Relaxed crystal structures

VB2O5 (Amm2), relaxed in r2SCAN+U:
{"group": "Amm2", "cell": {"a": 3.026, "b": 12.793, "c": 4.28}, "sites": [["V", "2b", 0.5, 0, 0.883], ["O", "2b", 0.5, 0, 0.5132], ["O", "4d", 0, 0.0991, -0.0203], ["B", "4d", 0, 0.1992, 0.0895], ["O", "4d", 0, 0.2135, 0.4062]]}

VB2O5 (C2), relaxed in r2SCAN+U:
{"group": "C2", "cell": {"a": 12.812, "b": 4.132, "c": 3.019, "beta": 96.79}, "sites": [["V", "2b", 0, 0.883, 0.5], ["O", "2b", 0, 0.4978, 0.5], ["O", "4c", 0.0999, 0.9762, 0.0533], ["B", "4c", 0.1998, 0.0817, 0.029], ["O", "4c", 0.2251, 0.3955, 0.1414]]}

VO(SO4) (P4/n), relaxed in r2SCAN+U:
{"group": "P4/n", "origin": 2, "cell": {"a": 6.154, "c": 4.082}, "sites": [["V", "2c", 0.25, 0.25, 0.211], ["S", "2b", 0.25, 0.75, 0.5], ["O", "2c", 0.25, 0.25, 0.821], ["O", "8g", 0.8095, 0.4362, 0.7076]]}

VO(PO4) (C2), relaxed in r2SCAN+U:
{"group": "I2", "cell": {"a": 5.943, "b": 4.294, "c": 6.226, "beta": 89.49}, "sites": [["P", "2a", 0, 0, 0], ["V", "2b", 0.5, 0.3407, 0], ["O", "2b", 0.5, 0.7069, 0], ["O", "4c", 0.2041, 0.2165, 0.0236], ["O", "4c", 0.9758, 0.7892, 0.1966]]}

VO(SO4) (C2), relaxed in r2SCAN+U:
{"group": "I2", "cell": {"a": 18.584, "b": 4.041, "c": 6.27, "beta": 89.79}, "sites": [["S", "2a", 0, 0, 0], ["V", "2b", 0, 0.8772, 0.5], ["O", "2b", 0, 0.271, 0.5], ["O", "4c", 0.9865, 0.7876, 0.1871], ["O", "4c", 0.0632, 0.2142, 0.0393], ["V", "4c", 0.1683, 0.1242, 0.0016], ["O", "4c", 0.1676, 0.73, 0.0022], ["S", "4c", 0.1686, 0.9784, 0.5007], ["O", "4c", 0.1553, 0.1935, 0.6867], ["O", "4c", 0.1843, 0.1924, 0.3152], ["O", "4c", 0.1041, 0.7759, 0.4566], ["O", "4c", 0.229, 0.7543, 0.5445]]}

VO(SO4) (C2), relaxed in r2SCAN+U:
{"group": "I2", "cell": {"a": 31.114, "b": 4.045, "c": 6.269, "beta": 89.88}, "sites": [["S", "2a", 0, 0, 0], ["V", "2b", 0, 0.8794, 0.5], ["O", "2b", 0, 0.2727, 0.5], ["O", "4c", 0.9925, 0.7869, 0.1876], ["O", "4c", 0.0377, 0.2136, 0.0371], ["V", "4c", 0.1005, 0.1193, -0.0014], ["O", "4c", 0.1004, 0.726, -0.0012], ["S", "4c", 0.1007, -0.0013, 0.4991], ["O", "4c", 0.093, 0.2121, 0.6862], ["O", "4c", 0.1084, 0.2107, 0.3113], ["O", "4c", 0.063, 0.7849, 0.4621], ["O", "4c", 0.1386, 0.7856, 0.5376], ["V", "4c", 0.2013, 0.8753, 0.5012], ["O", "4c", 0.2009, 0.2689, 0.5017], ["S", "4c", 0.2013, 0.02, 0.0004], ["O", "4c", 0.1936, 0.8048, 0.1864], ["O", "4c", 0.2106, 0.8063, 0.8149], ["O", "4c", 0.1627, 0.2213, 0.9568], ["O", "4c", 0.2373, 0.2448, 0.0438]]}

VO(PO4) (Imm2), relaxed in r2SCAN:
{"group": "Imm2", "cell": {"a": 6.212, "b": 18.248, "c": 4.331}, "sites": [["V", "2a", 0, 0, 0], ["V", "4d", 0, 0.3311, 0.2611], ["P", "2b", 0, 0.5, 0.3826], ["P", "4d", 0, 0.1693, 0.9029], ["O", "2a", 0, 0, 0.6389], ["O", "4c", 0.2996, 0, 0.0879], ["O", "4d", 0, 0.0993, 0.1016], ["O", "4d", 0, 0.2336, 0.1283], ["O", "4d", 0, 0.3295, 0.6231], ["O", "4d", 0, 0.4314, 0.173], ["O", "8e", 0.1989, 0.1704, 0.693]]}

VO(PO4) (C2), relaxed in r2SCAN:
{"group": "I2", "cell": {"a": 18.26, "b": 4.372, "c": 5.988, "beta": 90.31}, "sites": [["P", "2a", 0, 0, 0], ["V", "2b", 0, 0.7045, 0.5], ["O", "2b", 0, 0.3448, 0.5], ["O", "4c", 0.9846, 0.7931, 0.2005], ["O", "4c", 0.0666, 0.2011, 0.0467], ["V", "4c", 0.1661, 0.2984, 0.0037], ["O", "4c", 0.161, 0.6566, 0.0067], ["P", "4c", 0.167, 0.9846, 0.5007], ["O", "4c", 0.1546, 0.187, 0.7059], ["O", "4c", 0.1824, 0.1949, 0.3016], ["O", "4c", 0.0991, 0.7907, 0.4543], ["O", "4c", 0.2316, 0.7662, 0.5391]]}

VO(AsO4) (C2), relaxed in r2SCAN:
{"group": "I2", "cell": {"a": 18.744, "b": 4.313, "c": 6.347, "beta": 89.58}, "sites": [["As", "2a", 0, 0, 0], ["V", "2b", 0, 0.8736, 0.5], ["O", "2b", 0, 0.2374, 0.5], ["O", "4c", 0.9835, 0.7763, 0.2122], ["O", "4c", 0.072, 0.2277, 0.0461], ["V", "4c", 0.1686, 0.1339, -0.0014], ["O", "4c", 0.1697, 0.7693, -0.0035], ["As", "4c", 0.1687, 0.9903, 0.4979], ["O", "4c", 0.1533, 0.2176, 0.7093], ["O", "4c", 0.1849, 0.2196, 0.2881], ["O", "4c", 0.0958, 0.7705, 0.4498], ["O", "4c", 0.2363, 0.7463, 0.5471]]}

VO(SO4) (P21/c), relaxed in r2SCAN:
{"group": "P2_1/a", "cell": {"a": 12.307, "b": 4.062, "c": 6.267, "beta": 89.71}, "sites": [["V", "4e", 0.1287, 0.1221, 0.7523], ["O", "4e", 0.128, 0.7311, 0.7522], ["S", "4e", 0.1262, 0.9786, 0.2511], ["O", "4e", 0.1071, 0.1921, 0.4377], ["O", "4e", 0.1507, 0.1912, 0.0658], ["O", "4e", 0.0278, 0.7801, 0.2067], ["O", "4e", 0.2163, 0.7516, 0.2937]]}

VO(AsO4) (C2), relaxed in r2SCAN+U:
{"group": "I2", "cell": {"a": 18.741, "b": 4.314, "c": 6.346, "beta": 89.58}, "sites": [["As", "2a", 0, 0, 0], ["V", "2b", 0, 0.8736, 0.5], ["O", "2b", 0, 0.2374, 0.5], ["O", "4c", 0.9833, 0.7763, 0.2122], ["O", "4c", 0.072, 0.2275, 0.0468], ["V", "4c", 0.1686, 0.1337, 0.9988], ["O", "4c", 0.1698, 0.769, 0.9967], ["As", "4c", 0.1687, 0.9901, 0.498], ["O", "4c", 0.153, 0.2173, 0.7093], ["O", "4c", 0.1851, 0.2194, 0.2882], ["O", "4c", 0.0959, 0.7704, 0.449], ["O", "4c", 0.2363, 0.7466, 0.548]]}

VO(AsO4) (Cc), relaxed in r2SCAN+U:
{"group": "Cc", "cell": {"a": 7.491, "b": 7.063, "c": 7.396, "beta": 116.58}, "sites": [["V", "4a", 0, 0.2317, 0], ["As", "4a", 0.2069, 0.3695, 0.7079], ["O", "4a", 0.0412, 0.4932, 0.0185], ["O", "4a", 0.0825, 0.2262, 0.7921], ["O", "4a", 0.1915, 0.1667, 0.1933], ["O", "4a", 0.3158, 0.2264, 0.6056], ["O", "4a", 0.3795, 0.4948, 0.9006]]}

VO(AsO4) (P4/n), relaxed in r2SCAN+U:
{"group": "P4/n", "origin": 2, "cell": {"a": 6.34, "c": 4.283}, "sites": [["V", "2c", 0.25, 0.25, 0.3714], ["As", "2b", 0.25, 0.75, 0.5], ["O", "2c", 0.25, 0.25, 0.7379], ["O", "8g", 0.7951, 0.4626, 0.7277]]}

VO(AsO4) (P4/n), relaxed in r2SCAN+U:
{"group": "P4/n", "origin": 2, "cell": {"a": 6.148, "c": 4.429}, "sites": [["V", "2c", 0.25, 0.25, 0.1949], ["As", "2b", 0.25, 0.75, 0.5], ["O", "2c", 0.25, 0.25, 0.8392], ["O", "8g", 0.8224, 0.46, 0.7207]]}
